Relaxed structures: Pbcn CaB2O4(101) on Fm-3m BaS(100)

3 cells of CaB2O4(101) on 8 of BaS(100), with [10-1] along [001]; the film is strained by −0.4% and −2.7% in the plane and +2.3% along its normal. The learned potential PET-MAD placed the film on the substrate, for up to three pairs of terminations. DFT then relaxed up to 6 Å on each side of the interface, with the rest of the substrate held and the rest of the film rigid, and the same atoms of each slab alone.

The interface (84 B, 48 Ba, 42 Ca, 168 O and 48 S atoms), relaxed in r2SCAN+rVV10:
390
Lattice="9.034 9.034 0 -9.034 9.034 0 0 0 50.4" pbc="T T F"
S 0.002 0.002 6.563
Ba -2.255 2.259 6.557
S -4.515 4.519 6.563
S 0.002 4.519 6.563
S 4.519 4.519 6.563
Ba -6.772 6.776 6.557
Ba -2.255 6.776 6.557
Ba 2.262 6.776 6.557
S -4.515 9.036 6.563
S 0.002 9.036 6.563
S 4.519 9.036 6.563
Ba -6.772 11.293 6.557
Ba -2.255 11.293 6.557
Ba 2.262 11.293 6.557
S 0.002 13.553 6.563
Ba -2.255 15.81 6.557
Ba 0.004 0.004 9.697
S -2.257 2.264 9.689
S 2.26 2.264 9.689
Ba -4.513 4.521 9.697
Ba 0.004 4.521 9.697
Ba 4.521 4.521 9.697
S -6.774 6.781 9.689
S -2.257 6.781 9.689
S 2.26 6.781 9.689
S 6.777 6.781 9.689
Ba -4.513 9.038 9.697
Ba 0.004 9.038 9.697
Ba 4.521 9.038 9.697
S -2.257 11.298 9.689
S 2.26 11.298 9.689
Ba 0.004 13.555 9.697
S 0 0 12.905
Ba -2.259 2.259 12.905
Ba 2.259 2.259 12.905
S -4.517 4.517 12.905
S 0 4.517 12.905
S 4.517 4.517 12.905
Ba -6.775 6.775 12.905
Ba -2.259 6.776 12.905
Ba 2.259 6.776 12.905
Ba 6.775 6.775 12.905
S -4.517 9.034 12.905
S 0 9.034 12.905
S 4.517 9.034 12.905
Ba -2.259 11.293 12.905
Ba 2.259 11.293 12.905
S 0 13.551 12.905
Ba 0 0 16.099
S -2.259 2.259 16.099
S 2.259 2.259 16.099
Ba -4.517 4.517 16.099
Ba 0 4.517 16.099
Ba 4.517 4.517 16.099
S -6.775 6.775 16.099
S -2.259 6.776 16.099
S 2.259 6.776 16.099
S 6.775 6.775 16.099
Ba -4.517 9.034 16.099
Ba 0 9.034 16.099
Ba 4.517 9.034 16.099
S -2.259 11.293 16.099
S 2.259 11.293 16.099
Ba 0 13.551 16.099
S 0.04 0.062 19.236
S -4.467 4.542 19.213
Ba 6.767 11.289 19.186
Ba 2.22 15.761 19.208
S 0.002 4.493 19.299
Ba -2.225 6.814 19.349
Ba 2.26 6.769 19.344
S 4.515 9.013 19.348
Ba 2.261 11.314 19.332
S -0.058 13.484 19.273
S 4.542 4.557 19.39
S -4.567 8.976 19.37
S 0.027 9.049 19.363
Ba -6.702 11.329 19.35
Ba -2.308 11.251 19.357
Ba -2.218 15.806 19.352
S 6.672 11.237 22.176
S 2.085 15.627 22.177
Ba -8.877 9.115 22.349
Ba -0.036 4.459 22.41
Ba -4.496 4.601 22.362
S -2.469 11.106 22.428
S 2.228 6.742 22.484
Ba 4.485 8.996 22.451
Ba -0.095 13.417 22.455
Ba -4.693 8.794 22.552
Ba 0.064 9.118 22.595
S 2.28 11.363 22.581
S -2.067 15.867 22.634
Ba 4.607 4.623 22.7
S -2.035 6.898 22.726
S 2.426 2.437 22.869
B -2.367 2.532 24.27
O -4.423 6.207 24.499
O 5.464 12.382 24.539
O -1.193 3.183 24.556
O -7.234 8.892 24.637
O 6.384 10.208 24.855
O -0.764 12.368 24.998
B -5.477 5.667 25.081
O 8.611 9.421 25.059
O 5.018 6.431 25.235
B -8.379 8.529 25.161
O 3.416 13.316 25.294
O 2.304 9.345 25.408
B 7.275 9.309 25.41
B 4.397 12.269 25.373
O -6.471 6.487 25.542
Ca 1.505 11.858 25.63
Ca -1.753 15.133 25.627
Ca -2.861 7.113 25.673
O 0.343 16.309 25.685
Ca -6.114 10.347 25.792
B -1.775 12.023 25.753
B 1.255 15.241 25.788
O -2.87 12.925 25.938
Ca 0.006 4.145 26.017
Ca 4.496 8.998 26.001
O 0.108 9.814 25.983
B 1.234 8.962 26.052
B 4.196 6.053 26.182
O 4.094 11.292 26.233
O 0.771 14.09 26.22
O 6.803 8.375 26.256
B -1.161 9.705 26.535
O -1.915 10.872 26.561
B -4.078 12.714 26.592
O 3.247 6.979 26.654
O 4.168 4.818 26.839
O 1.048 7.818 26.842
O -4.841 8.623 26.845
O -1.758 5.567 26.94
B 1.913 6.715 26.867
O 1.239 2.56 27.034
O -1.699 8.594 27.043
O -4.593 11.561 27.001
O 1.394 5.528 27.146
B -5.32 7.522 27.428
B -2.286 4.494 27.539
O -4.429 6.433 27.535
B 0.713 1.462 27.59
O -7.464 9.408 27.64
O -1.412 3.417 27.689
O -3.553 4.317 28.028
O 1.489 11.936 27.998
O -1.651 15.003 27.963
O -0.551 1.277 28.104
O -6.524 7.325 28.106
B -4.618 5.221 28.182
O 4.525 9.054 28.239
B -1.608 2.178 28.28
B -7.616 8.168 28.256
Ca -3.561 9.918 28.365
Ca 2.512 3.904 28.513
Ca -0.598 6.963 28.475
Ca 7.107 8.258 28.52
Ca 4.069 11.351 28.517
Ca 1.079 14.23 28.497
B -1.912 14.039 28.82
B 1.137 11.008 28.864
O 3.389 13.828 28.898
O 0.37 16.767 28.935
B 4.159 8.041 28.996
O 6.379 10.816 28.961
O -0.963 13.023 29.029
O 2.063 9.996 29.139
O 5.083 7.009 29.191
B -1.188 11.73 29.484
B 4.857 5.703 29.581
B 1.828 8.708 29.577
O -0.045 10.924 29.591
O -3.047 13.916 29.617
O 2.96 7.892 29.68
O 0.772 4.975 29.794
O -2.243 7.99 29.782
O -5.262 11.004 29.761
O 0.669 8.179 29.924
O -2.339 11.195 29.85
O 3.711 5.168 29.962
O 1.505 2.264 30.165
B -0.368 4.461 30.219
O -1.506 5.276 30.165
B -3.379 7.472 30.219
O -4.518 8.287 30.165
B -6.391 10.483 30.219
O -0.592 3.172 30.682
O -3.603 6.184 30.682
O -6.614 9.195 30.682
O 7.145 8.344 30.826
O 4.134 11.356 30.826
O 1.122 14.367 30.826
B 0.326 2.133 30.885
B -2.686 5.144 30.885
B -5.697 8.156 30.885
Ca 2.052 6.24 31.254
Ca -0.959 9.251 31.254
Ca 6.433 10.898 31.252
Ca -3.97 12.262 31.254
Ca 3.422 13.909 31.252
Ca 0.41 16.921 31.252
B 6.156 7.973 31.617
B 3.145 10.984 31.617
B 0.133 13.995 31.617
O -0.032 1.15 31.689
O -3.043 4.161 31.689
O -6.054 7.172 31.689
O 5.114 8.888 31.814
O 2.102 11.899 31.814
O -0.909 14.911 31.814
O 6.02 6.781 32.32
B 3.83 8.658 32.28
O 3.008 9.792 32.32
B 0.819 11.67 32.28
O -0.003 12.803 32.32
B -2.192 14.681 32.28
O 3.137 4.568 32.567
O 0.126 7.58 32.567
O -2.885 10.591 32.567
O 3.317 7.52 32.705
O 0.305 10.531 32.705
O -2.706 13.543 32.705
O 0.435 5.308 32.949
O -2.576 8.319 32.949
O -5.588 11.33 32.949
B 2.623 3.429 32.989
B -0.389 6.44 32.989
B -3.4 9.452 32.989
O 1.339 3.2 33.454
O -1.672 6.211 33.454
O -4.684 9.222 33.454
O 6.488 10.939 33.584
O 3.476 13.95 33.584
O 0.465 16.961 33.584
B 0.299 4.118 33.654
B -2.712 7.129 33.654
B -5.723 10.14 33.654
Ca 0.023 1.191 34.019
Ca -2.989 4.202 34.019
Ca 4.4 5.849 34.016
Ca -6 7.214 34.019
Ca 1.388 8.86 34.016
Ca -1.623 11.872 34.016
O -0.69 3.745 34.446
O -3.701 6.756 34.446
O -6.712 9.768 34.446
B 6.129 9.952 34.383
B 3.118 12.964 34.383
B 0.106 15.975 34.383
O 7.048 8.915 34.587
O 4.037 11.927 34.587
O 1.025 14.938 34.587
B 6.823 7.626 35.049
B 3.811 10.638 35.049
B 0.8 13.649 35.049
O 4.948 9.82 35.099
O 1.937 12.831 35.099
O -1.075 15.843 35.099
O 2.724 6.938 35.335
O -0.287 9.949 35.335
O -3.298 12.961 35.335
O 5.686 7.102 35.466
O 2.675 10.113 35.466
O -0.337 13.124 35.466
O 3.458 4.218 35.693
B 1.585 6.414 35.747
O 0.447 7.229 35.693
B -1.426 9.425 35.747
O -2.564 10.24 35.693
B -4.437 12.437 35.747
O 1.361 5.126 36.209
O -1.65 8.137 36.209
O -4.661 11.148 36.209
O 0.064 1.264 36.353
B 2.279 4.086 36.413
O -2.947 4.275 36.353
B -0.733 7.098 36.413
O -5.958 7.286 36.353
B -3.744 10.109 36.413
Ca -0.648 3.817 36.78
Ca -3.659 6.829 36.78
Ca 4.006 8.193 36.781
Ca -6.67 9.84 36.78
Ca 0.994 11.204 36.781
Ca -2.017 14.216 36.781
B 8.109 9.926 37.145
B 5.098 12.937 37.145
B 2.087 15.948 37.145
O 1.921 3.103 37.217
O -1.09 6.114 37.217
O -4.101 9.126 37.217
O 7.067 10.841 37.342
O 4.056 13.853 37.342
O 1.044 16.864 37.342
O 7.973 8.734 37.848
B 5.784 10.611 37.807
O 4.961 11.745 37.848
B 2.772 13.623 37.807
O 1.95 14.757 37.848
B -0.239 16.634 37.807
O 5.109 6.526 38.103
O 2.097 9.537 38.103
O -0.914 12.549 38.103
O 5.268 9.481 38.264
O 2.257 12.493 38.264
O -0.754 15.504 38.264
B 4.585 5.381 38.51
O 2.394 7.262 38.457
B 1.574 8.392 38.51
O -0.617 10.273 38.457
B -1.437 11.404 38.51
O -3.628 13.285 38.457
O 3.301 5.16 38.963
O 0.29 8.171 38.963
O -2.721 11.182 38.963
O -0.492 3.879 39.076
O -3.503 6.89 39.076
O -6.515 9.902 39.076
B 2.266 6.078 39.174
B -0.745 9.09 39.174
B -3.757 12.101 39.174
Ca 1.987 3.147 39.574
Ca -1.024 6.158 39.574
Ca 6.314 7.785 39.576
Ca -4.036 9.169 39.574
Ca 3.303 10.796 39.576
Ca 0.291 13.808 39.576
B -0.922 2.826 39.727
B -3.934 5.837 39.727
B -6.945 8.849 39.727
O -0.057 1.741 39.867
O -3.069 4.753 39.867
O -6.08 7.764 39.867
O 1.287 5.718 39.976
O -1.725 8.729 39.976
O -4.736 11.74 39.976
O -2.169 2.639 40.3
O -5.18 5.651 40.3
O -8.192 8.662 40.3
B -0.238 0.498 40.41
B -3.25 3.51 40.41
B -6.261 6.521 40.41
O 4.709 8.912 41.012
O 7.725 9.024 41.027
O 1.697 11.923 41.012
O 4.714 12.035 41.027
O -1.314 14.934 41.012
O 1.702 15.046 41.027
O 5.42 6.176 41.279
O 2.409 9.188 41.279
O -0.602 12.199 41.279
B 3.541 8.372 41.355
B 0.529 11.384 41.355
B -2.482 14.395 41.355
O 1.898 2.995 41.835
O -1.113 6.006 41.835
O 3.309 7.082 41.766
O -4.125 9.017 41.835
O 0.298 10.093 41.766
O -2.714 13.104 41.766
B 4.18 5.986 41.917
B 1.168 8.997 41.917
B -1.843 12.008 41.917
Ca 6.163 10.341 42.056
Ca 3.151 13.352 42.056
Ca 0.14 16.363 42.056
Ca 1.261 5.729 42.263
Ca -1.75 8.74 42.263
Ca -4.762 11.751 42.263
O 3.726 4.945 42.561
O 0.714 7.957 42.561
O -2.297 10.968 42.561
B 1.149 2.817 42.941
B -1.863 5.829 42.941
B -4.874 8.84 42.941
O 0.272 3.853 43.313
O -2.739 6.864 43.313
O -5.751 9.875 43.313
O -1.678 2.432 43.381
O -4.689 5.444 43.381
O -7.7 8.455 43.381
B -1.108 3.608 43.521
B -4.119 6.62 43.521
B -7.13 9.631 43.521
O 1.194 1.756 43.787
O -1.818 4.767 43.787
O -4.829 7.779 43.787

The strained slab of Pbcn CaB2O4(101) alone (84 B, 42 Ca and 168 O atoms), relaxed in r2SCAN+rVV10:
294
Lattice="9.034 9.034 0 -9.034 9.034 0 0 0 33.6" pbc="T T F"
O 8.374 8.922 7.012
O 2.434 15.03 6.994
B -5.371 5.419 7.308
O -4.256 6.106 7.383
B 0.514 17.289 7.361
B -2.214 2.396 7.525
O -0.957 2.776 7.472
O 0.327 15.899 7.541
O -3.254 3.32 7.573
O -7.378 8.864 7.594
O 6.403 10.078 7.632
O 3.532 13.075 7.629
B 7.378 9.091 7.918
B 1.419 15.077 7.901
B 4.533 12.221 8.111
O 5.263 6.525 8.267
O 2.283 9.519 8.269
O -0.681 12.598 8.366
Ca 4.508 9.003 8.623
Ca 1.586 12.012 8.613
Ca -1.566 15.008 8.587
Ca -0.052 4.158 8.791
Ca -3.091 7.176 8.769
Ca -6.155 10.128 8.756
B 4.249 6.081 8.961
O 7.193 8.352 9.029
B 1.253 9.098 8.952
B -1.733 12.13 8.984
O 1.342 14.373 9.042
O 0.171 9.984 9.112
O 4.166 11.342 9.059
O -2.859 12.977 9.088
O 3.18 6.972 9.175
B -1.116 9.759 9.541
B -4.152 12.733 9.494
O 4.062 4.831 9.58
B 1.883 6.744 9.569
O 1.061 7.872 9.619
O -1.926 10.895 9.629
O 1.223 2.575 9.842
O -1.798 5.579 9.797
O -4.818 8.585 9.802
O -4.686 11.563 9.833
O 1.343 5.58 9.92
O -1.664 8.594 9.885
B -2.307 4.496 10.397
B -5.317 7.51 10.422
B 0.72 1.499 10.455
O -1.433 3.416 10.506
O -4.444 6.427 10.511
O -7.429 9.465 10.586
O -3.556 4.307 10.93
O 4.533 8.999 10.909
O 1.53 12.002 10.903
O -1.495 15.01 10.877
O -0.535 1.305 10.976
O -6.55 7.334 10.994
B -1.613 2.179 11.112
B -4.627 5.186 11.102
B -7.627 8.208 11.139
Ca 2.471 3.947 11.303
Ca -0.554 6.963 11.295
Ca 7.109 8.293 11.298
Ca -3.568 9.979 11.277
Ca 4.09 11.302 11.324
Ca 1.089 14.318 11.288
B 4.174 8.015 11.706
B 1.164 11.025 11.705
B -1.846 14.037 11.694
O 6.373 10.796 11.784
O 3.371 13.798 11.788
O 0.347 16.806 11.781
O 5.098 6.982 11.912
O 2.084 9.991 11.923
O -0.924 13.006 11.911
B 4.874 5.695 12.362
O 2.988 7.88 12.421
B 1.856 8.702 12.365
O -0.025 10.894 12.415
B -1.156 11.717 12.355
O -3.028 13.909 12.416
O 0.77 4.998 12.614
O -2.243 8.009 12.608
O -5.255 11.025 12.605
O -2.305 11.196 12.749
O 3.728 5.17 12.762
O 0.709 8.178 12.76
O 1.507 2.285 12.997
O -1.504 5.296 12.997
O -4.516 8.307 12.997
B -0.366 4.481 13.051
B -3.377 7.493 13.051
B -6.388 10.504 13.051
O -0.59 3.193 13.513
O -3.601 6.204 13.513
O -6.612 9.216 13.513
B 0.328 2.154 13.716
B -2.684 5.165 13.716
B -5.695 8.176 13.716
O 7.147 8.365 13.657
O 4.136 11.376 13.657
O 1.124 14.387 13.657
Ca 2.055 6.26 14.085
Ca -0.957 9.271 14.085
Ca 6.435 10.918 14.084
Ca -3.968 12.283 14.085
Ca 3.424 13.93 14.084
Ca 0.412 16.941 14.084
B 6.158 7.993 14.449
B 3.147 11.004 14.449
B 0.135 14.016 14.449
O -0.03 1.17 14.52
O -3.041 4.181 14.52
O -6.052 7.193 14.52
O 5.116 8.909 14.646
O 2.105 11.92 14.646
O -0.907 14.931 14.646
B 3.833 8.679 15.111
B 0.821 11.69 15.111
B -2.19 14.701 15.111
O 6.022 6.801 15.152
O 3.01 9.813 15.152
O -0.001 12.824 15.152
O 3.139 4.589 15.399
O 0.128 7.6 15.399
O -2.883 10.611 15.399
O 3.319 7.54 15.536
O 0.307 10.552 15.536
O -2.704 13.563 15.536
B 2.625 3.45 15.82
O 0.437 5.328 15.78
B -0.387 6.461 15.82
O -2.574 8.339 15.78
B -3.398 9.472 15.82
O -5.586 11.351 15.78
O 1.341 3.22 16.285
O -1.67 6.232 16.285
O -4.682 9.243 16.285
O 6.49 10.959 16.415
O 3.478 13.97 16.415
O 0.467 16.982 16.415
B 0.301 4.138 16.486
B -2.71 7.15 16.486
B -5.721 10.161 16.486
Ca 4.402 5.87 16.847
Ca 1.39 8.881 16.847
Ca -1.621 11.892 16.847
Ca 0.025 1.211 16.851
Ca -2.986 4.223 16.851
Ca -5.998 7.234 16.851
B 6.131 9.973 17.215
B 3.12 12.984 17.215
B 0.108 15.995 17.215
O -0.688 3.766 17.278
O -3.699 6.777 17.278
O -6.71 9.788 17.278
O 7.05 8.936 17.419
O 4.039 11.947 17.419
O 1.027 14.958 17.419
B 6.825 7.647 17.881
O 4.95 9.841 17.931
B 3.814 10.658 17.881
O 1.939 12.852 17.931
B 0.802 13.669 17.881
O -1.073 15.863 17.931
O 2.726 6.958 18.166
O -0.285 9.97 18.166
O -3.296 12.981 18.166
O 5.688 7.122 18.297
O 2.677 10.134 18.297
O -0.335 13.145 18.297
O 3.46 4.238 18.524
O 0.449 7.249 18.524
O -2.562 10.261 18.524
B 1.588 6.434 18.579
B -1.424 9.446 18.579
B -4.435 12.457 18.579
O 1.364 5.146 19.041
O -1.648 8.158 19.041
O -4.659 11.169 19.041
O 0.066 1.284 19.185
B 2.281 4.107 19.244
O -2.945 4.295 19.185
B -0.73 7.118 19.244
O -5.956 7.307 19.185
B -3.742 10.13 19.244
Ca -0.646 3.838 19.612
Ca -3.657 6.849 19.612
Ca 4.008 8.213 19.613
Ca -6.668 9.86 19.612
Ca 0.996 11.225 19.613
Ca -2.015 14.236 19.613
O 1.923 3.123 20.048
O -1.088 6.135 20.048
O -4.099 9.146 20.048
B 8.111 9.946 19.977
B 5.1 12.958 19.977
B 2.089 15.969 19.977
O 7.069 10.862 20.174
O 4.058 13.873 20.174
O 1.046 16.884 20.174
B 5.786 10.632 20.639
B 2.775 13.643 20.639
B -0.237 16.655 20.639
O 7.975 8.755 20.679
O 4.964 11.766 20.679
O 1.952 14.777 20.679
O 5.111 6.546 20.934
O 2.099 9.558 20.934
O -0.912 12.569 20.934
O 5.27 9.502 21.096
O 2.259 12.513 21.096
O -0.752 15.524 21.096
B 4.587 5.402 21.341
O 2.397 7.283 21.289
B 1.576 8.413 21.341
O -0.615 10.294 21.289
B -1.435 11.424 21.341
O -3.626 13.305 21.289
O 3.303 5.18 21.794
O 0.292 8.191 21.794
O -2.719 11.203 21.794
O -0.49 3.9 21.908
O -3.501 6.911 21.908
O -6.513 9.922 21.908
B 2.268 6.099 22.006
B -0.743 9.11 22.006
B -3.755 12.121 22.006
Ca 1.989 3.167 22.405
Ca -1.022 6.179 22.405
Ca 6.316 7.806 22.407
Ca -4.033 9.19 22.405
Ca 3.305 10.817 22.407
Ca 0.293 13.828 22.407
B -0.92 2.846 22.559
B -3.932 5.858 22.559
B -6.943 8.869 22.559
O -0.055 1.762 22.698
O -3.067 4.773 22.698
O -6.078 7.785 22.698
O 1.289 5.738 22.808
O -1.723 8.749 22.808
O -4.734 11.761 22.808
O -2.167 2.66 23.131
O -5.178 5.671 23.131
O -8.19 8.683 23.131
B -0.236 0.519 23.241
B -3.248 3.53 23.241
B -6.259 6.542 23.241
O 4.711 8.932 23.843
O 1.699 11.944 23.843
O -1.312 14.955 23.843
O 7.727 9.044 23.858
O 4.716 12.055 23.858
O 1.705 15.067 23.858
O 5.422 6.197 24.111
O 2.411 9.208 24.111
O -0.6 12.22 24.111
B 3.543 8.393 24.186
B 0.531 11.404 24.186
B -2.48 14.415 24.186
O 3.311 7.102 24.598
O 0.3 10.114 24.598
O -2.712 13.125 24.598
O 1.9 3.015 24.667
O -1.111 6.026 24.667
B 4.182 6.006 24.748
O -4.123 9.038 24.667
B 1.17 9.018 24.748
B -1.841 12.029 24.748
Ca 6.165 10.361 24.888
Ca 3.153 13.372 24.888
Ca 0.142 16.384 24.888
Ca 1.263 5.749 25.094
Ca -1.748 8.761 25.094
Ca -4.76 11.772 25.094
O 3.728 4.966 25.393
O 0.717 7.977 25.393
O -2.295 10.989 25.393
B 1.151 2.838 25.772
B -1.861 5.849 25.772
B -4.872 8.86 25.772
O 0.274 3.873 26.145
O -2.737 6.884 26.145
O -5.749 9.896 26.145
O -1.675 2.453 26.212
O -4.687 5.464 26.212
O -7.698 8.476 26.212
B -1.105 3.629 26.353
B -4.117 6.64 26.353
B -7.128 9.652 26.353
O 1.196 1.776 26.618
O -1.816 4.788 26.618
O -4.827 7.799 26.618
